Relaxed point defects in Li6TaSb17O48 (P1)

Each is one defect in a periodic cell, named by the atoms that it adds and removes. Nearby atoms may have rearranged, and its site needn't be the most stable one. Unless it was free, the lattice is the bulk crystal's, which may come from another functional.

Sb in place of one Li atom (Li11O96Sb35Ta2, charge +4), loosely relaxed in r2SCAN:
144
Lattice="4.4961 0.0017 10.2223 11.2711 -0.0053 -0.0097 -0.0067 14.183 0.0052" pbc="T T T"
Li 0.025 0.053 0.014
Sb 2.836 2.347 0.014
Sb 8.493 2.338 0.008
Li 5.637 4.664 0.009
Sb 8.409 7.083 0.016
Sb -0.002 9.464 0.008
Li 5.628 9.451 -0.001
Sb 2.9 7.026 0.054
O 3.926 0.907 0.798
O 9.601 0.916 0.793
O 1.219 1.593 0.817
O 6.894 1.562 0.825
O 4.001 5.662 0.847
O 9.606 5.753 0.793
O 1.23 6.337 0.807
O 6.848 6.291 0.847
O 3.905 10.414 0.803
O 9.662 10.362 0.763
O 1.167 10.907 0.785
O 6.929 10.96 0.836
O 2.769 3.376 1.791
O 8.413 3.388 1.774
O 5.557 3.801 1.801
O 11.181 3.883 1.806
O 2.722 8.127 1.776
O 8.384 8.137 1.786
O 5.496 8.524 1.797
O 11.171 8.562 1.752
O 2.674 12.77 1.756
O 8.387 12.802 1.752
O 5.466 13.227 1.756
O 11.137 13.211 1.779
Sb 4.034 0.094 2.546
Sb 9.671 0.082 2.536
Sb 9.65 4.838 2.532
Sb 4.034 9.552 2.55
Sb 6.724 2.442 2.574
Sb 12.32 2.475 2.55
Sb 4.071 4.755 2.579
Sb 12.414 7.079 2.618
Sb 6.664 7.165 2.598
Sb 9.592 9.527 2.626
Sb 6.675 11.928 2.553
Sb 12.315 11.928 2.617
O 2.321 1.012 3.289
O 7.98 1.002 3.31
O 5.22 1.433 3.299
O 10.839 1.448 3.281
O 2.369 5.697 3.35
O 7.976 5.77 3.336
O 5.185 6.167 3.339
O 10.801 6.26 3.265
O 2.312 10.494 3.317
O 7.974 10.486 3.326
O 5.209 10.898 3.303
O 10.826 10.858 3.284
O 6.777 3.326 4.302
O 12.4 3.312 4.299
O 3.875 3.874 4.313
O 9.508 3.961 4.281
O 6.722 8.094 4.303
O 12.345 8.102 4.251
O 9.456 8.609 4.313
O 3.805 8.654 4.28
O 6.726 12.795 4.276
O 12.338 12.799 4.327
O 3.773 13.346 4.256
O 9.448 13.34 4.255
Sb 13.489 0.044 5.063
Li 5.09 2.323 5.114
Li 10.677 2.364 5.079
Sb 7.907 4.712 5.127
Li 10.712 7.04 5.14
Li 5.082 7.06 5.119
Sb 7.868 9.462 5.101
Sb 13.502 9.462 5.094
Li 10.676 11.833 5.105
Li 5.045 11.854 5.086
Sb 7.873 14.171 5.097
Sb 2.292 4.652 5.156
O 6.288 0.772 5.937
O 11.918 0.857 5.906
O 3.387 1.373 5.897
O 9.01 1.37 5.898
O 3.418 6.107 5.903
O 6.283 10.305 5.904
O 11.932 10.263 5.938
O 9.024 10.814 5.913
O 6.342 5.516 5.965
O 12.011 5.505 5.96
O 9.028 6.115 5.956
O 3.401 10.807 5.962
O 10.52 3.303 6.945
O 7.802 3.709 6.896
O 13.46 3.687 6.911
O 10.54 8.007 6.929
O 4.92 8.051 6.945
O 7.764 8.44 6.882
O 13.426 8.437 6.888
O 4.951 12.649 6.944
O 10.567 12.74 6.873
O 7.78 13.126 6.877
O 13.386 13.195 6.863
O 4.902 3.28 6.959
Sb 3.405 2.229 7.642
Sb 9.002 2.261 7.624
Sb 3.401 7.011 7.596
Sb 6.151 9.392 7.596
Sb 9.09 11.739 7.617
Sb 3.343 11.823 7.599
Sb 11.681 14.149 7.636
Ta 6.008 4.637 7.683
Ta 11.644 4.625 7.677
Sb 9.036 7.015 7.668
Sb 11.713 9.362 7.672
Sb 6.101 14.069 7.682
O 4.585 0.85 8.387
O 10.213 0.934 8.393
O 13.012 1.312 8.437
O 4.602 5.715 8.409
O 10.263 5.69 8.43
O 10.254 10.389 8.426
O 7.368 10.777 8.433
O 13.03 10.789 8.443
O 7.364 1.306 8.453
O 7.363 6.152 8.476
O 13.077 6.181 8.468
O 4.58 10.358 8.471
O 11.939 3.75 9.344
O 8.918 3.123 9.395
O 14.586 3.1 9.393
O 6.279 3.755 9.353
O 8.839 7.987 9.394
O 14.594 8.03 9.439
O 11.853 8.518 9.425
O 8.912 12.623 9.358
O 14.533 12.578 9.402
O 6.147 13.153 9.418
O 11.749 13.24 9.366
O 6.095 8.568 9.462
Li 10.12 0.067 10.206
Li 15.735 4.692 10.205
Sb 7.356 11.844 10.201
Sb 12.869 11.899 10.162

Sb in place of one Li atom (Li11O96Sb35Ta2, charge +2), loosely relaxed in r2SCAN:
144
Lattice="4.4961 0.0017 10.2223 11.2711 -0.0053 -0.0097 -0.0067 14.183 0.0052" pbc="T T T"
Li 0.019 0.024 0.006
Sb 8.488 2.336 0.007
Sb 2.843 2.353 0.012
Li 5.627 4.683 0.007
Li 11.247 4.718 -0.005
Sb 2.889 7.044 0.027
Sb 8.401 7.059 0
Sb 0 9.462 0.011
Li 5.627 9.451 -0.001
O 9.605 0.935 0.799
O 3.956 0.951 0.807
O 1.236 1.576 0.82
O 6.893 1.553 0.829
O 3.986 5.664 0.835
O 9.597 5.728 0.808
O 1.23 6.327 0.811
O 6.839 6.258 0.84
O 3.923 10.422 0.806
O 9.566 10.406 0.826
O 1.225 11.01 0.825
O 6.87 10.999 0.835
O 2.756 3.383 1.786
O 8.397 3.384 1.771
O 5.539 3.793 1.792
O 11.164 3.845 1.792
O 2.72 8.124 1.774
O 8.361 8.109 1.786
O 5.5 8.525 1.801
O 2.72 12.838 1.779
O 8.367 12.831 1.768
O 11.138 13.243 1.791
O 5.484 13.264 1.773
O 11.133 8.516 1.859
Sb 4.03 0.104 2.547
Sb 9.662 0.081 2.538
Sb 12.316 2.462 2.547
Sb 9.651 4.818 2.538
Sb 4.028 9.55 2.546
Sb 6.713 2.442 2.572
Sb 4.058 4.767 2.567
Sb 12.384 7.09 2.62
Sb 6.671 7.162 2.586
Sb 9.59 9.538 2.635
Sb 6.665 11.933 2.56
Sb 12.329 11.945 2.614
O 2.325 1.03 3.308
O 7.978 1.016 3.32
O 5.214 1.443 3.31
O 10.835 1.445 3.289
O 2.366 5.698 3.345
O 7.975 5.751 3.337
O 5.187 6.159 3.329
O 10.822 6.184 3.307
O 2.315 10.488 3.321
O 7.95 10.488 3.339
O 5.187 10.916 3.303
O 10.833 10.886 3.292
O 6.76 3.334 4.294
O 12.39 3.314 4.29
O 3.867 3.869 4.299
O 9.489 3.918 4.277
O 6.728 8.073 4.299
O 12.371 8.062 4.293
O 9.453 8.616 4.33
O 3.814 8.652 4.28
O 6.721 12.806 4.286
O 12.349 12.814 4.333
O 9.447 13.348 4.265
O 3.789 13.37 4.271
Sb 13.5 0.043 5.079
Li 5.089 2.333 5.116
Li 10.682 2.353 5.085
Sb 2.284 4.653 5.143
Sb 7.907 4.704 5.124
Li 5.068 7.079 5.111
Li 10.713 7.05 5.136
Sb 7.866 9.462 5.098
Sb 13.501 9.462 5.092
Li 10.682 11.819 5.11
Li 5.039 11.851 5.086
Sb 7.873 14.175 5.103
O 6.305 0.811 5.94
O 11.927 0.862 5.92
O 3.395 1.378 5.907
O 9.026 1.359 5.905
O 3.406 6.093 5.901
O 9.035 6.101 5.946
O 6.283 10.296 5.885
O 11.919 10.259 5.936
O 3.372 10.847 5.917
O 9.013 10.834 5.912
O 6.342 5.509 5.96
O 11.999 5.486 5.952
O 10.528 3.286 6.931
O 7.805 3.693 6.885
O 13.46 3.677 6.898
O 4.912 8.019 6.932
O 10.558 7.99 6.925
O 7.785 8.436 6.864
O 13.423 8.44 6.884
O 4.934 12.716 6.908
O 10.567 12.743 6.885
O 7.781 13.144 6.879
O 13.392 13.198 6.873
O 4.91 3.28 6.953
Sb 3.411 2.243 7.647
Sb 9.013 2.261 7.624
Sb 3.383 6.999 7.602
Sb 6.152 9.378 7.582
Sb 9.082 11.739 7.628
Sb 3.371 11.809 7.595
Sb 11.694 14.138 7.648
Ta 6.016 4.643 7.684
Ta 11.648 4.62 7.674
Sb 9.045 7.012 7.658
Sb 11.718 9.363 7.674
Sb 6.099 14.088 7.677
O 4.599 0.885 8.402
O 10.227 0.939 8.401
O 13.022 1.314 8.441
O 4.596 5.683 8.397
O 10.252 5.661 8.414
O 13.037 6.12 8.446
O 4.61 10.386 8.361
O 10.248 10.382 8.42
O 7.387 10.801 8.431
O 13.027 10.79 8.44
O 7.379 1.316 8.455
O 7.391 6.115 8.458
O 11.919 3.726 9.34
O 8.92 3.141 9.386
O 14.574 3.12 9.394
O 6.274 3.745 9.352
O 8.892 7.948 9.391
O 14.54 7.939 9.401
O 6.186 8.51 9.391
O 11.835 8.503 9.419
O 8.925 12.649 9.365
O 14.535 12.576 9.398
O 6.16 13.182 9.406
O 11.77 13.243 9.378
Li 10.13 0.05 10.211
Sb 7.367 11.867 10.216
Sb 12.878 11.877 10.185

Sb in place of one Li atom (Li11O96Sb35Ta2, charge +3, atomic moments summing to 0.9 μB), loosely relaxed in r2SCAN:
144
Lattice="4.4961 0.0017 10.2223 11.2711 -0.0053 -0.0097 -0.0067 14.183 0.0052" pbc="T T T"
Li 0.021 0.036 0.009
Sb 2.839 2.35 0.013
Sb 8.49 2.337 0.008
Li 5.632 4.675 0.008
Sb 2.893 7.037 0.041
Sb 8.406 7.076 0.01
Sb -0.002 9.464 0.009
Li 5.628 9.453 -0.001
O 3.943 0.932 0.804
O 9.604 0.928 0.797
O 1.229 1.583 0.82
O 6.894 1.556 0.827
O 3.993 5.664 0.841
O 9.604 5.744 0.801
O 1.231 6.327 0.809
O 6.846 6.272 0.844
O 3.914 10.417 0.805
O 9.623 10.379 0.786
O 1.191 10.948 0.801
O 6.903 10.977 0.836
O 2.76 3.381 1.788
O 8.402 3.389 1.771
O 5.544 3.793 1.796
O 11.169 3.86 1.797
O 2.722 8.124 1.776
O 8.373 8.124 1.787
O 5.499 8.524 1.799
O 11.157 8.543 1.794
O 2.694 12.802 1.765
O 8.379 12.815 1.76
O 5.475 13.245 1.764
O 11.138 13.226 1.784
Sb 4.031 0.096 2.546
Sb 9.667 0.08 2.537
Sb 12.317 2.468 2.55
Sb 9.65 4.829 2.534
Sb 4.031 9.551 2.548
Sb 6.717 2.441 2.572
Sb 4.064 4.762 2.573
Sb 12.4 7.085 2.617
Sb 6.668 7.164 2.592
Sb 9.592 9.532 2.63
Sb 6.671 11.929 2.556
Sb 12.322 11.933 2.614
O 2.324 1.022 3.299
O 7.981 1.01 3.316
O 5.217 1.435 3.305
O 10.838 1.444 3.286
O 2.368 5.699 3.348
O 7.976 5.76 3.337
O 5.188 6.161 3.334
O 10.812 6.221 3.285
O 2.314 10.49 3.318
O 7.963 10.487 3.332
O 5.198 10.908 3.303
O 10.829 10.872 3.288
O 6.767 3.332 4.297
O 12.394 3.317 4.293
O 3.87 3.87 4.305
O 9.497 3.937 4.278
O 6.726 8.082 4.301
O 12.356 8.083 4.27
O 9.455 8.613 4.322
O 3.81 8.653 4.28
O 6.724 12.802 4.281
O 12.344 12.806 4.328
O 9.448 13.344 4.26
O 3.78 13.357 4.263
Sb 13.494 0.042 5.07
Li 5.09 2.327 5.115
Li 10.679 2.359 5.082
Sb 2.288 4.654 5.15
Sb 7.907 4.709 5.125
Li 10.714 7.045 5.138
Li 5.075 7.073 5.115
Sb 7.867 9.462 5.099
Sb 13.501 9.462 5.093
Li 10.679 11.824 5.108
Li 5.041 11.852 5.085
Sb 7.873 14.172 5.099
O 6.298 0.793 5.94
O 11.924 0.86 5.914
O 3.392 1.373 5.904
O 9.02 1.363 5.904
O 3.411 6.101 5.904
O 6.282 10.3 5.894
O 11.925 10.261 5.936
O 3.388 10.826 5.941
O 9.018 10.826 5.912
O 6.342 5.512 5.963
O 12.005 5.497 5.957
O 9.032 6.107 5.952
O 10.524 3.296 6.938
O 7.802 3.7 6.89
O 13.459 3.682 6.904
O 4.918 8.034 6.939
O 10.549 7.997 6.928
O 7.775 8.438 6.873
O 13.425 8.439 6.886
O 4.942 12.682 6.926
O 10.566 12.743 6.879
O 7.781 13.136 6.878
O 13.388 13.197 6.867
O 4.905 3.281 6.955
Sb 3.408 2.237 7.644
Sb 9.007 2.261 7.625
Sb 3.394 7.009 7.601
Sb 6.152 9.386 7.589
Sb 9.086 11.739 7.623
Sb 3.356 11.815 7.598
Sb 11.688 14.142 7.643
Ta 6.011 4.641 7.684
Ta 11.646 4.624 7.676
Sb 9.039 7.016 7.663
Sb 11.716 9.363 7.672
Sb 6.099 14.076 7.681
O 4.595 0.871 8.396
O 10.222 0.94 8.399
O 13.018 1.313 8.44
O 4.598 5.7 8.403
O 10.257 5.677 8.423
O 4.593 10.368 8.426
O 10.251 10.385 8.422
O 7.378 10.788 8.431
O 13.027 10.79 8.441
O 7.372 1.309 8.455
O 7.374 6.136 8.467
O 13.06 6.153 8.46
O 11.929 3.737 9.342
O 8.918 3.134 9.39
O 14.579 3.112 9.393
O 6.276 3.748 9.352
O 8.862 7.97 9.392
O 14.572 7.993 9.423
O 6.132 8.544 9.435
O 11.844 8.51 9.421
O 8.916 12.637 9.362
O 14.534 12.58 9.399
O 6.151 13.165 9.412
O 11.761 13.242 9.372
Li 10.125 0.056 10.209
Li 15.738 4.705 10.211
Sb 7.36 11.851 10.206
Sb 12.875 11.887 10.173

One interstitial Li atom (Li25O192Sb68Ta4, charge +1), relaxed in r2SCAN:
289
Lattice="-10.1316 0.001 -10.2175 12.4106 -0.0096 -10.2368 -1.1329 -14.1787 10.2219" pbc="T T T"
O 2.157 -0.918 -18.652
O 1.832 -3.281 -17.141
O 3.374 -1.402 -16.152
O 0.458 -0.821 -16.174
Li 1.708 -7.081 -15.33
Li 1.694 -2.369 -15.348
Sb 4.508 -0.022 -15.345
O 2.923 -3.904 -14.494
O 0.018 -3.364 -14.55
O -1.221 -5.745 -13.575
O 4.412 -5.727 -13.56
O 7.211 -1.463 -13.551
O 4.418 -1.051 -13.552
O -1.238 -1.039 -13.585
O 1.543 -6.142 -13.516
O -4.074 -1.454 -13.548
O 1.537 -1.452 -13.548
Sb 0.024 -2.455 -12.856
Sb 0.031 -7.155 -12.81
Sb -2.917 -4.836 -12.782
Sb 2.733 -4.79 -12.753
Sb 5.724 -2.463 -12.81
Sb -2.919 -0.081 -12.788
Sb 2.735 -0.124 -12.757
Sb 8.386 -0.107 -12.778
O 1.241 -8.514 -12.064
O 4.034 -8.07 -12.003
O -4.384 -3.815 -12.026
O 6.892 -3.815 -12.031
O 1.255 -3.732 -11.967
O -1.63 -3.403 -12.022
O 4.048 -3.393 -11.984
O -0.05 -11.05 -11.062
O 2.923 -10.451 -11.105
O -0.103 -6.251 -11.066
O 5.549 -6.246 -11.051
O -5.742 -1.561 -11.053
O -0.201 -1.527 -11.117
O 5.551 -1.536 -11.071
O -2.885 -0.982 -11.061
O -2.82 -5.69 -11.041
O 2.815 -5.695 -11.036
O 2.748 -1.073 -11.022
O 8.45 -0.985 -11.047
Li 1.143 -5.011 -10.262
Sb -1.78 -2.368 -10.261
Li 1.129 -9.445 -10.219
Sb -1.677 -7.083 -10.236
Sb 3.982 -7.085 -10.229
Li -4.518 -4.748 -10.23
Li 6.79 -4.744 -10.231
Sb -7.322 -2.366 -10.218
Sb 4.027 -2.367 -10.202
Sb 9.592 -2.371 -10.237
Li 1.062 -2.374 -10.129
O -0.518 -13.225 -9.412
O 2.386 -12.617 -9.4
O -0.528 -8.463 -9.421
O 5.11 -8.483 -9.419
O -3.251 -7.889 -9.393
O 2.388 -7.885 -9.405
O -6.183 -3.753 -9.404
O 5.139 -3.751 -9.393
O -0.476 -3.633 -9.417
O -3.292 -3.203 -9.384
O 8.009 -3.172 -9.405
O 2.457 -3.205 -9.336
O -1.749 -6.025 -8.471
O -1.792 -1.332 -8.481
O 9.512 -1.345 -8.455
O 1.005 -1.022 -8.486
O -1.733 -10.785 -8.448
O 3.893 -10.799 -8.446
O 1.031 -10.353 -8.428
O -7.39 -6.067 -8.433
O 3.889 -6.058 -8.445
O 6.671 -5.657 -8.427
O -4.618 -5.635 -8.415
O 1.018 -5.646 -8.429
O -7.399 -1.34 -8.437
O 3.893 -1.33 -8.434
O -4.627 -0.916 -8.423
O 6.651 -0.915 -8.427
Sb -0.464 -14.1 -7.683
Sb -3.427 -11.707 -7.659
Sb 2.194 -11.727 -7.659
Sb 5.17 -9.371 -7.688
Sb -0.465 -9.349 -7.687
Sb -3.432 -6.987 -7.651
Sb 2.21 -7.009 -7.651
Sb 7.842 -7.03 -7.669
Sb 5.192 -4.659 -7.669
Sb -6.114 -4.635 -7.676
Sb -0.46 -4.615 -7.695
Sb 10.8 -4.643 -7.695
Sb -9.087 -2.27 -7.65
Sb 7.828 -2.276 -7.669
Sb -3.46 -2.269 -7.648
Sb 2.255 -2.28 -7.588
O -2.159 -13.157 -6.908
O 3.47 -13.171 -6.902
O 0.702 -12.732 -6.919
O -2.147 -8.42 -6.894
O 3.485 -8.444 -6.892
O -4.927 -7.985 -6.909
O 0.708 -7.992 -6.916
O 6.342 -8.013 -6.924
O -7.81 -3.695 -6.888
O -2.151 -3.681 -6.912
O 3.508 -3.696 -6.872
O 9.098 -3.71 -6.911
O -4.94 -3.276 -6.905
O 0.744 -3.295 -6.902
O 6.345 -3.284 -6.912
O -0.666 -5.513 -5.959
O 10.592 -5.537 -5.956
O -0.668 -0.843 -5.969
O 2.27 -10.861 -5.926
O 7.916 -10.873 -5.934
O -3.356 -10.84 -5.926
O -0.631 -10.251 -5.946
O 5.003 -10.271 -5.947
O -6.271 -10.244 -5.935
O -9.029 -6.106 -5.914
O -3.379 -6.102 -5.925
O 2.255 -6.111 -5.931
O 7.877 -6.141 -5.939
O -6.315 -5.519 -5.933
O 4.974 -5.547 -5.934
O -3.392 -1.393 -5.919
O 2.239 -1.368 -5.899
O 7.873 -1.393 -5.939
O -6.315 -0.82 -5.938
O 4.964 -0.816 -5.942
Sb -2.261 -14.18 -5.138
Li 6.214 -11.854 -5.126
Li -5.053 -11.811 -5.114
Li 0.576 -11.845 -5.118
Sb -7.853 -9.459 -5.088
Sb -2.211 -9.464 -5.097
Sb 3.419 -9.49 -5.099
Sb 9.061 -9.494 -5.11
Li -5.064 -7.075 -5.104
Li 0.573 -7.084 -5.112
Li 6.204 -7.117 -5.116
Sb -7.906 -4.709 -5.112
Sb -2.251 -4.708 -5.124
Sb 3.389 -4.734 -5.105
Sb 8.994 -4.741 -5.148
Li -5.075 -2.368 -5.109
Li 0.569 -2.377 -5.104
Li 6.197 -2.374 -5.119
Sb -2.247 -0.012 -5.121
O -3.833 -13.356 -4.294
O 1.804 -13.389 -4.266
O 7.454 -13.384 -4.293
O -6.727 -12.793 -4.307
O -1.106 -12.827 -4.316
O 4.528 -12.835 -4.322
O -9.429 -8.671 -4.262
O -3.786 -8.675 -4.27
O 1.847 -8.695 -4.271
O 7.487 -8.702 -4.284
O -1.099 -8.054 -4.29
O 4.528 -8.076 -4.29
O 10.17 -8.066 -4.307
O -6.743 -8.043 -4.283
O -3.839 -3.915 -4.284
O 1.802 -3.926 -4.283
O 7.422 -3.93 -4.299
O -6.763 -3.331 -4.3
O -1.116 -3.332 -4.305
O 4.517 -3.344 -4.3
O -5.213 -10.892 -3.276
O 0.422 -10.916 -3.285
O 6.057 -10.923 -3.292
O -7.941 -10.472 -3.328
O -2.303 -10.487 -3.339
O 3.33 -10.508 -3.338
O 8.974 -10.501 -3.348
O -5.21 -6.169 -3.297
O 0.434 -6.182 -3.304
O 6.053 -6.204 -3.315
O -2.343 -5.731 -3.343
O 3.286 -5.75 -3.335
O 0.439 -1.457 -3.316
O -2.336 -1.03 -3.338
O 3.3 -1.023 -3.333
Sb -6.726 -11.905 -2.579
Sb -1.093 -11.929 -2.599
Sb 4.547 -11.95 -2.597
Sb 10.191 -11.939 -2.604
Ta 7.162 -9.554 -2.552
Sb 4.531 -7.169 -2.569
Sb -6.735 -7.132 -2.564
Sb -1.091 -7.145 -2.57
Sb -1.057 -2.452 -2.573
Sb 4.571 -2.456 -2.574
Ta -9.747 -9.529 -2.531
Ta -4.105 -9.522 -2.537
Ta 1.529 -9.546 -2.54
Sb -4.028 -4.809 -2.54
Sb 1.598 -4.814 -2.538
Sb 1.605 -0.098 -2.539
O -5.526 -13.254 -1.817
O 0.126 -13.267 -1.816
O 5.762 -13.278 -1.827
O -8.371 -12.855 -1.764
O -2.739 -12.878 -1.772
O 8.541 -12.87 -1.783
O -5.531 -8.51 -1.829
O 0.106 -8.529 -1.836
O 5.743 -8.536 -1.839
O -2.734 -8.07 -1.776
O 2.89 -8.086 -1.773
O 8.525 -8.078 -1.789
O 0.111 -3.812 -1.802
O -2.744 -3.381 -1.784
O 2.887 -3.387 -1.785
O 2.9 -12.903 -1.748
O 1.786 -10.467 -0.875
O 7.425 -10.456 -0.884
O -3.85 -10.449 -0.877
O -1.19 -11.062 -0.83
O 4.45 -11.056 -0.841
O -6.834 -11.036 -0.816
O 4.41 -6.263 -0.829
O -1.215 -6.25 -0.824
O -3.946 -5.687 -0.809
O 1.682 -5.69 -0.808
O -1.24 -1.555 -0.835
O 1.671 -0.978 -0.81
Li -11.262 -14.173 0.004
Li -5.649 -14.166 -0.004
Li 5.661 -14.168 -0.004
Li 0.055 -13.89 0.024
Sb -8.422 -11.826 0.022
Sb -2.786 -11.829 0.009
Sb 2.871 -11.827 0.016
Sb 8.497 -11.835 0.002
Li -0.005 -9.452 0.012
Li -5.642 -9.444 0.016
Li 5.628 -9.449 0.006
Sb -2.795 -7.074 -0.005
Sb 2.827 -7.079 -0.004
Li -0.003 -4.73 0
O -7.301 -13.217 0.824
O -1.645 -13.222 0.811
O 3.981 -13.224 0.819
O -4.376 -12.624 0.828
O 1.273 -12.616 0.841
O 6.892 -12.608 0.823
O -1.665 -8.48 0.806
O 3.965 -8.478 0.804
O -4.378 -7.9 0.82
O 1.247 -7.898 0.829
O -1.682 -3.75 0.814
O 1.228 -3.169 0.831
O -2.873 -10.801 1.78
O 2.763 -10.793 1.785
O -5.742 -10.363 1.804
O -0.107 -10.37 1.801
O 5.524 -10.352 1.795
O -2.889 -6.07 1.786
O -0.118 -5.637 1.806
Sb -1.603 -14.126 2.525
Sb -1.602 -9.356 2.54
Sb 4.033 -9.343 2.543
Sb -7.25 -14.094 2.554
Sb 4.05 -14.079 2.559
Sb -4.572 -11.731 2.571
Sb 1.071 -11.719 2.58
Sb 1.056 -6.999 2.573
O -3.285 -13.177 3.315
O 2.346 -13.16 3.33
O -0.406 -12.779 3.289
O -6.065 -12.736 3.31
O 5.213 -12.712 3.31
O -3.29 -8.446 3.335
O 2.34 -8.431 3.335
O -0.437 -7.997 3.316
O 1.134 -10.852 4.309
O -1.766 -10.265 4.278
Sb 2.264 -14.165 5.121
Li -0.559 -11.851 5.096
O -2.233 -12.822 5.903
O 0.68 -13.364 5.95
O -0.713 -10.902 6.937
O -1.017 -13.267 8.406
